Relaxed structures from a DFT study of an O vacancy near the interface of SiO2 on Si(110)

They can include metastable forms and reference structures, such as a clean host or a free molecule. Learned potentials proposed many of the starting structures, and made any amorphous part.

A periodic cell (H12O145Si304), relaxed in HSE06:
461
Lattice="10.8886 11.5491 0 -10.8886 11.5491 0 -0.1241 0.8352 31.0585" pbc="T T T"
Si 1.522 4.1 0.546
Si 1.523 15.641 0.547
Si -9.384 11.861 0.639
Si 1.511 11.866 0.642
Si 7.932 13.717 0.649
Si -2.932 6.089 0.655
Si 2.866 6.052 0.689
Si 1.437 7.903 0.694
Si -8.16 9.867 0.733
Si 2.728 9.868 0.735
Si -2.964 13.715 0.661
Si -2.931 17.637 0.65
Si 2.865 17.595 0.69
Si 1.44 19.449 0.684
Si -2.835 9.934 0.816
Si 8.06 9.934 0.82
Si -7.988 13.751 0.792
Si 2.914 13.752 0.79
Si -4.209 8.038 0.87
Si 6.684 8.039 0.87
Si -4.271 11.769 0.856
Si 6.627 11.771 0.856
Si -4.215 15.69 0.872
Si 6.677 15.688 0.871
Si 0.029 4.122 2.445
Si 0.03 15.668 2.444
Si 0.011 0.298 2.509
Si -1.38 2.204 2.451
Si -1.369 6.045 2.463
Si 0.013 11.848 2.51
Si -1.381 13.751 2.454
Si -1.368 17.591 2.457
Si -0.006 7.962 2.567
Si -1.348 9.911 2.622
Si -0.004 19.509 2.559
Si -1.345 21.458 2.626
Si 4.072 6.043 2.707
Si -6.893 9.883 2.717
Si 3.998 9.885 2.716
Si 4.071 17.589 2.708
Si -5.507 7.993 2.79
Si 5.383 7.995 2.788
Si -5.547 11.801 2.785
Si 5.348 11.802 2.785
Si -6.833 13.76 2.806
Si 4.061 13.759 2.807
Si -5.487 15.674 2.802
Si 5.405 15.673 2.802
Si 1.29 4.13 4.481
Si -2.696 6.044 4.468
Si 1.301 7.966 4.542
Si -9.591 11.831 4.515
Si 1.298 11.831 4.516
Si -2.701 13.746 4.461
Si 8.189 13.747 4.461
Si 1.291 15.677 4.479
Si -2.696 17.592 4.462
Si 1.301 19.513 4.537
Si 2.656 6.046 4.563
Si -4.055 7.971 4.607
Si 6.834 7.97 4.606
Si -8.252 9.896 4.596
Si -2.704 9.901 4.56
Si 2.639 9.898 4.596
Si 8.186 9.9 4.561
Si -4.066 11.82 4.586
Si 6.826 11.82 4.587
Si -8.253 13.758 4.628
Si 2.638 13.757 4.627
Si -4.047 15.673 4.609
Si 6.843 15.673 4.611
Si 2.657 17.593 4.565
Si -1.383 2.196 6.424
Si -0.035 4.127 6.431
Si -1.385 6.051 6.434
Si -1.383 13.745 6.42
Si -0.034 15.675 6.427
Si -1.386 17.599 6.427
Si -0.029 0.274 6.459
Si 4.063 6.043 6.459
Si -5.458 7.97 6.497
Si -0.029 7.969 6.479
Si 5.43 7.969 6.494
Si -6.827 9.897 6.477
Si -1.377 9.897 6.492
Si 4.064 9.898 6.477
Si -5.46 11.825 6.483
Si -0.029 11.823 6.46
Si 5.431 11.826 6.484
Si -6.825 13.753 6.495
Si 4.064 13.752 6.496
Si -5.453 15.673 6.494
Si 5.438 15.672 6.496
Si 4.065 17.592 6.462
Si -0.029 19.516 6.474
Si -1.375 21.445 6.492
Si -2.747 13.746 8.348
Si 1.345 4.124 8.356
Si -2.749 6.05 8.362
Si 2.711 6.046 8.382
Si -4.11 7.972 8.423
Si 1.354 7.971 8.39
Si 6.778 7.972 8.419
Si -8.175 9.895 8.407
Si -2.75 9.895 8.401
Si 2.714 9.896 8.407
Si 8.139 9.896 8.398
Si -9.536 11.822 8.376
Si -4.108 11.821 8.402
Si 1.353 11.821 8.376
Si 6.782 11.823 8.404
Si -8.181 13.749 8.406
Si 2.708 13.749 8.407
Si 8.143 13.747 8.355
Si -4.104 15.671 8.41
Si 1.346 15.672 8.351
Si 6.785 15.672 8.413
Si -2.75 17.599 8.354
Si 2.712 17.594 8.385
Si 1.354 19.519 8.386
Si -1.374 2.195 10.273
Si -0.018 4.125 10.28
Si 4.069 6.048 10.303
Si -1.375 6.053 10.278
Si -0.006 7.972 10.316
Si 5.428 7.973 10.345
Si -6.822 9.893 10.338
Si -1.37 9.892 10.308
Si 4.068 9.895 10.338
Si -10.901 11.818 10.297
Si -5.465 11.818 10.32
Si -0.014 11.817 10.297
Si 5.425 11.82 10.323
Si -6.823 13.745 10.324
Si -1.374 13.743 10.261
Si 4.065 13.746 10.325
Si -5.464 15.671 10.325
Si -0.02 15.674 10.271
Si 5.425 15.671 10.328
Si -1.377 17.602 10.267
Si 4.069 17.597 10.31
Si -0.008 19.52 10.311
Si -1.37 21.442 10.304
Si -5.46 7.972 10.351
Si 1.344 4.129 12.207
Si -2.732 6.051 12.203
Si 2.71 6.05 12.215
Si -2.72 9.89 12.233
Si 8.168 9.895 12.227
Si -9.544 11.81 12.228
Si -4.09 11.804 12.224
Si 1.343 11.809 12.228
Si 6.8 11.81 12.228
Si -8.197 13.742 12.227
Si -2.74 13.739 12.177
Si 2.689 13.744 12.228
Si 8.152 13.743 12.194
Si -4.09 15.671 12.23
Si 1.342 15.679 12.196
Si 6.798 15.673 12.234
Si -2.735 17.602 12.188
Si 2.709 17.599 12.223
Si 1.347 19.522 12.248
Si -4.092 7.979 12.274
Si 1.35 7.974 12.254
Si 6.797 7.983 12.266
Si -8.177 9.893 12.267
Si 2.712 9.897 12.267
Si -1.351 2.192 14.089
Si -0.011 4.122 14.131
Si -1.372 6.057 14.117
Si 4.1 6.066 14.11
Si -5.455 11.81 14.138
Si 5.434 11.823 14.143
Si -6.802 13.724 14.114
Si -1.351 13.734 14.062
Si 4.082 13.731 14.117
Si -5.464 15.657 14.143
Si -0.018 15.67 14.111
Si 5.424 15.661 14.146
Si -1.376 17.607 14.097
Si 4.093 17.613 14.128
Si -5.454 7.983 14.211
Si -0.005 7.971 14.189
Si 5.431 7.993 14.2
Si -6.837 9.892 14.219
Si -1.377 9.881 14.168
Si 4.053 9.902 14.217
Si -0.012 11.808 14.152
Si -0.01 19.521 14.179
Si -1.374 21.439 14.156
Si -0.01 23.363 14.151
Si 1.463 15.65 15.943
Si 1.475 4.103 15.964
Si -2.776 6.041 15.995
Si 2.731 6.064 15.997
Si 8.095 9.909 16.035
Si -4.078 11.838 16.038
Si 6.808 11.86 16.046
Si -8.107 13.708 16.047
Si -2.658 13.737 15.984
Si 8.24 13.754 16.026
Si -4.077 15.633 16.038
Si 6.811 15.641 16.042
Si -2.802 17.601 15.956
Si 2.718 17.61 16.019
Si -2.79 9.883 16.057
Si -9.554 11.844 16.089
Si 1.334 11.843 16.09
Si 2.777 13.711 16.052
Si -4.164 7.968 16.197
Si 1.312 7.96 16.157
Si 6.728 7.993 16.177
Si -8.217 9.892 16.163
Si 2.676 9.896 16.163
Si 1.3 19.51 16.15
Si -1.34 5.916 17.822
Si 0.178 15.734 17.846
Si -1.385 17.478 17.778
Si -1.219 2.336 17.932
Si 0.244 4.181 17.909
Si 4.075 5.994 17.907
Si -1.241 13.86 17.882
Si -1.467 21.515 17.945
Si -0.17 7.937 18.035
Si -1.454 9.935 17.97
Si -5.417 11.786 17.969
Si -0.041 11.799 18.023
Si 5.471 11.804 17.98
Si -6.749 13.72 17.978
Si 4.135 13.733 17.986
Si -5.419 15.648 17.984
Si 5.475 15.655 17.986
Si 4.037 17.519 17.952
Si -0.215 19.507 17.998
Si -0.036 23.368 18.024
Si 5.296 7.959 18.134
Si -6.896 9.977 18.145
Si 3.995 9.992 18.147
Si -5.612 7.93 18.151
O -2.347 14.28 19.032
O -2.284 5.504 19.116
O 8.616 14.309 19.13
O -2.34 17.039 19.057
H -7.643 13.725 19.173
H 3.238 13.74 19.178
O 1.112 4.3 19.329
O 3.136 5.981 19.25
O 8.535 10.106 19.333
O -4.454 11.683 19.298
O 6.434 11.72 19.313
O 0.997 15.884 19.282
O 3.111 17.45 19.306
O -2.334 10.091 19.361
O -10.015 11.613 19.378
O 0.853 11.572 19.385
O -4.541 15.661 19.397
O 6.387 15.67 19.366
O -7.743 10.312 19.533
O 3.15 10.326 19.537
O -4.835 7.654 19.595
O 6.051 7.694 19.592
Si -2.941 15.655 19.647
Si -2.922 4.133 19.698
Si 2.05 5.298 20.214
Si -3.462 10.835 20.242
Si 7.435 10.862 20.238
Si 1.905 16.871 20.197
Si 0.381 7.852 20.317
Si 1.774 10.65 20.349
Si -9.11 10.676 20.341
Si 0.296 19.479 20.279
O 1.136 9.222 20.74
O 1.081 20.824 20.725
O 1.161 6.507 20.823
O 1.055 18.122 20.757
H -1.016 19.502 20.949
H -0.931 7.856 20.985
Si -4.809 8.179 21.117
Si 6.074 8.22 21.113
O -4.241 9.69 21.073
O 6.659 9.724 21.083
O -2.514 15.605 21.175
O -2.6 4.129 21.254
O -2.844 11.889 21.298
O 8.093 11.898 21.287
O 2.837 4.508 21.383
O 2.477 16.065 21.46
O -8.953 11.48 21.723
O 1.887 11.454 21.735
O -6.287 8.231 21.789
O 4.596 8.284 21.786
O -3.945 7.205 22.098
O -3.972 18.779 22.093
O 4.912 15.461 22.344
O -7.756 13.63 22.355
O 2.981 13.647 22.372
Si -7.323 15.185 22.534
Si 3.313 15.218 22.522
Si -2.187 4.614 22.716
O -4.397 13.574 22.691
Si -2.294 16.134 22.659
O -1.794 17.681 22.742
O -1.738 6.176 22.794
Si -3.301 12.391 22.766
Si 7.725 12.381 22.785
O 6.624 13.552 22.802
Si -8.804 12.543 22.93
Si 1.961 12.531 22.936
O -0.949 3.741 23.246
Si -2.822 7.285 23.282
Si -5.031 14.957 23.262
O -1.126 15.261 23.327
O -3.776 16.005 23.333
Si -2.842 18.797 23.272
O 0.725 1.738 23.408
Si -6.477 8.338 23.393
Si 4.425 8.386 23.394
O -2.526 8.884 23.43
O 0.563 13.235 23.369
Si 6.064 14.947 23.372
O -4 11.166 23.523
O 9.062 12.828 23.541
O -2.49 20.379 23.457
O -3.561 4.392 23.566
O 7.058 11.159 23.566
O -2.005 12.819 23.605
O -7.713 9.288 23.76
O 3.202 9.343 23.777
Si -0.671 2.313 23.957
O 2.982 4.071 24.009
O 4.086 6.91 23.99
O -5.103 8.906 24.047
O 5.809 8.947 24.033
Si -0.806 13.82 23.982
O 4.073 18.417 23.998
O 2.922 15.596 24.055
Si -3.716 9.734 24.172
Si 7.231 9.707 24.198
O -8.225 11.783 24.241
O 2.545 11.805 24.263
H 0.36 20.766 24.622
O 0.773 21.628 24.637
H 0.376 9.132 24.673
O 0.754 10.01 24.651
O -3.059 6.864 24.848
Si -8.518 10.275 24.757
Si 2.34 10.281 24.775
O -5.55 14.836 24.821
O 5.331 14.816 24.82
O -3.078 18.35 24.833
Si 3.886 15.342 25.339
Si -6.998 15.368 25.337
Si 3.592 6.725 25.526
Si 3.582 18.24 25.534
O -0.77 2.552 25.566
O 1.99 6.978 25.644
O -0.812 14.039 25.595
O 1.979 18.486 25.647
O -3.312 9.982 25.714
O 7.591 9.917 25.756
O -0.604 7.161 25.941
O -0.62 18.669 25.925
O -1.828 4.891 26.132
O 3.99 5.259 26.078
Si -2.085 6.485 26.088
O -1.853 16.401 26.138
O 3.994 16.778 26.085
Si -2.101 17.995 26.079
O -8.017 10.031 26.283
O 2.859 10.052 26.298
H -4.266 12.286 26.293
H 6.701 12.262 26.268
O 3.256 14.23 26.308
O -7.654 14.263 26.299
O -6.549 7.836 26.369
O 4.352 7.869 26.36
Si -1.423 3.45 26.743
Si 0.804 7.041 26.737
Si 0.785 18.569 26.729
Si -4.131 10.911 26.771
Si 6.779 10.894 26.777
Si -1.443 14.966 26.761
O -5.573 10.254 26.976
O 5.308 10.296 26.962
Si -6.822 9.27 27.065
Si 4.069 9.298 27.065
O -2.764 7.04 27.441
O 8.14 14.359 27.43
O -2.774 18.571 27.428
O -2.766 14.336 27.457
O 1.387 12.843 27.608
O -9.506 12.853 27.601
O 0.896 5.764 27.688
O 1.009 8.305 27.706
Si -8.237 13.838 27.732
Si 2.656 13.827 27.738
O 0.869 17.307 27.703
O 0.99 19.848 27.678
O -0.402 3.6 27.992
O -0.408 15.128 27.996
O -3.389 10.886 28.204
O 7.493 10.876 28.225
O -1.007 12.025 28.379
O 9.878 12.021 28.375
O 2.179 3.629 28.51
O -1.198 9.429 28.528
O 2.177 15.175 28.499
O -1.201 20.973 28.531
Si 0.803 4.466 28.617
O -7.034 8.89 28.628
O 3.869 8.908 28.626
O 3.758 13.046 28.631
O -7.131 13.052 28.615
Si 0.794 16 28.619
O -3.512 4.958 28.729
O -3.511 16.503 28.74
Si -3.481 6.554 28.798
Si -10.334 12.111 28.769
Si 0.555 12.114 28.78
Si -3.438 14.909 28.813
Si 7.461 14.912 28.795
Si -3.483 18.1 28.794
O -4.99 7.137 28.875
Si 0.361 9.179 28.88
Si -1.957 10.811 28.891
Si 8.934 10.807 28.899
O -4.96 14.406 28.899
O 5.942 14.393 28.884
O -4.992 18.686 28.872
Si 0.362 20.723 28.863
O 1.123 22.152 28.925
O 1.121 10.607 28.952
Si -6.138 7.99 29.638
Si 4.754 7.998 29.635
Si -6.091 13.613 29.714
Si 4.81 13.614 29.714
O -2.609 6.987 30.105
O -2.587 14.474 30.132
O 8.308 14.479 30.118
O -2.611 18.541 30.099
O 0.566 4.862 30.166
O -10.2 12.858 30.2
O 0.688 12.869 30.206
O 0.564 16.391 30.17
O 0.479 8.508 30.34
O 0.496 20.053 30.323
O 3.748 7.011 30.435
O 3.752 18.547 30.44
O -2.077 10.89 30.493
O 8.825 10.892 30.501
O -5.374 12.45 30.574
O 5.523 12.451 30.576
O -5.383 8.984 30.659
O 5.514 8.986 30.657
H -7.343 10.709 30.651
H 3.546 10.705 30.653
O -6.904 14.579 30.722
O 4.001 14.586 30.721
H -5.304 16.574 30.804
H 5.59 16.578 30.802
